Relaxed structures from a DFT study of the reaction CH3(g) + H* → CH4(g) (abstraction by a radical) at a surface N adatom on H-covered GaN(0001)-2×2 with N adatoms

They can include metastable forms and reference structures, such as a clean host or a free molecule. Learned potentials proposed many of the starting structures, and made any amorphous part.

A slab (B3CF9Ga48H18N51, net moment 1 μB), relaxed in r2SCAN+rVV10 with the first 45 atoms held:
130
Lattice="11.0051 0 0 -5.5026 9.5307 0 0 0 27.5" pbc="T T F"
F 3.091 1.156 6
F 8.459 2.099 6
F -0.544 3.099 6
F -2.412 4.332 6
F 2.956 5.276 6
F 4.958 6.276 6
F 3.091 7.509 6
F -2.546 8.453 6
F -0.544 9.453 6
B 3.668 0 6.457
B -1.834 3.177 6.457
B 3.668 6.354 6.457
H 9.171 0 6.987
H 0.917 1.588 6.987
H 6.42 1.588 6.987
H 3.668 3.177 6.987
H 0.917 4.765 6.987
H 6.42 4.765 6.987
H -1.834 6.354 6.987
H -4.585 7.942 6.987
H 0.917 7.942 6.987
N 3.668 0 7.997
N 9.171 0 7.997
N 0.917 1.588 7.997
N 6.42 1.588 7.997
N -1.834 3.177 7.997
N 3.668 3.177 7.997
N 0.917 4.765 7.997
N 6.42 4.765 7.997
N -1.834 6.354 7.997
N 3.668 6.354 7.997
N -4.585 7.942 7.997
N 0.917 7.942 7.997
Ga 1.834 0 8.635
Ga 7.337 0 8.635
Ga -0.917 1.588 8.635
Ga 4.586 1.588 8.635
Ga 1.834 3.177 8.635
Ga 7.337 3.177 8.635
Ga -0.917 4.765 8.635
Ga 4.585 4.765 8.635
Ga -3.668 6.354 8.635
Ga 1.834 6.354 8.635
Ga -0.917 7.942 8.635
Ga 4.585 7.942 8.635
N 7.335 0.001 10.571
N 4.588 1.599 10.573
N 10.08 1.586 10.573
N 1.843 3.191 10.578
N 7.328 3.172 10.582
N -0.909 4.773 10.573
N 4.575 4.764 10.582
N 1.838 6.344 10.582
N -3.666 6.353 10.571
N -0.917 7.932 10.582
N 4.586 7.943 10.572
N -3.667 9.522 10.573
Ga 3.681 0.009 11.214
Ga 0.917 1.588 11.18
Ga 6.407 1.586 11.237
Ga -1.833 3.192 11.213
Ga 6.404 4.764 11.214
Ga -1.83 6.342 11.237
Ga 3.673 6.362 11.249
Ga 0.923 7.928 11.214
Ga 6.408 7.94 11.227
Ga 3.672 9.52 11.227
Ga 3.684 3.174 11.25
Ga 0.907 4.777 11.25
N 0.917 1.588 13.09
N 6.388 4.765 13.134
N 0.932 7.915 13.134
N 3.695 0.016 13.167
N 6.398 1.578 13.185
N -1.834 3.208 13.167
N 3.691 3.165 13.213
N 0.895 4.779 13.212
N -1.832 6.33 13.185
N 3.684 6.38 13.215
N 6.408 7.942 13.164
N 3.674 9.52 13.164
Ga 1.837 0.013 13.743
Ga -0.907 1.598 13.743
Ga 1.824 3.159 13.737
Ga 7.317 3.192 13.77
Ga 7.317 6.335 13.775
Ga -0.894 7.933 13.771
Ga 1.828 9.503 13.775
Ga 4.592 1.575 13.918
Ga -0.932 4.764 13.918
Ga 4.584 4.785 13.867
Ga 1.851 6.362 13.866
Ga 4.603 7.972 13.916
N 1.845 0.041 15.638
N -0.887 1.618 15.638
N 1.792 3.103 15.638
N 7.29 3.205 15.668
N 7.291 6.301 15.676
N -0.869 7.916 15.669
N 1.812 9.465 15.676
N 4.561 4.787 15.813
N 1.863 6.343 15.81
N 4.642 8.039 15.945
N 4.596 1.559 16.09
N -0.948 4.76 16.09
Ga 9.102 0.156 16.394
Ga 0.893 1.547 16.372
Ga 6.593 1.567 16.437
Ga 9.066 3.035 16.43
Ga 3.578 3.242 16.408
Ga 1.018 4.719 16.408
Ga 6.408 4.751 16.45
Ga -1.939 6.493 16.437
Ga -4.416 7.961 16.394
Ga -1.905 9.369 16.43
Ga 0.91 7.925 16.45
Ga 3.691 6.398 16.606
N 8.267 1.581 17.639
N -2.765 7.95 17.639
N 2.33 4.036 17.818
H 0.868 1.502 17.95
H 6.537 4.715 18.016
H 0.82 8.016 18.016
H 1.991 3.448 18.583
C 3.76 6.543 18.577
H 8.274 1.569 18.655
H -2.779 7.95 18.655
H 4.193 7.508 18.864
H 4.381 5.757 19.009
H 2.766 6.481 19.021
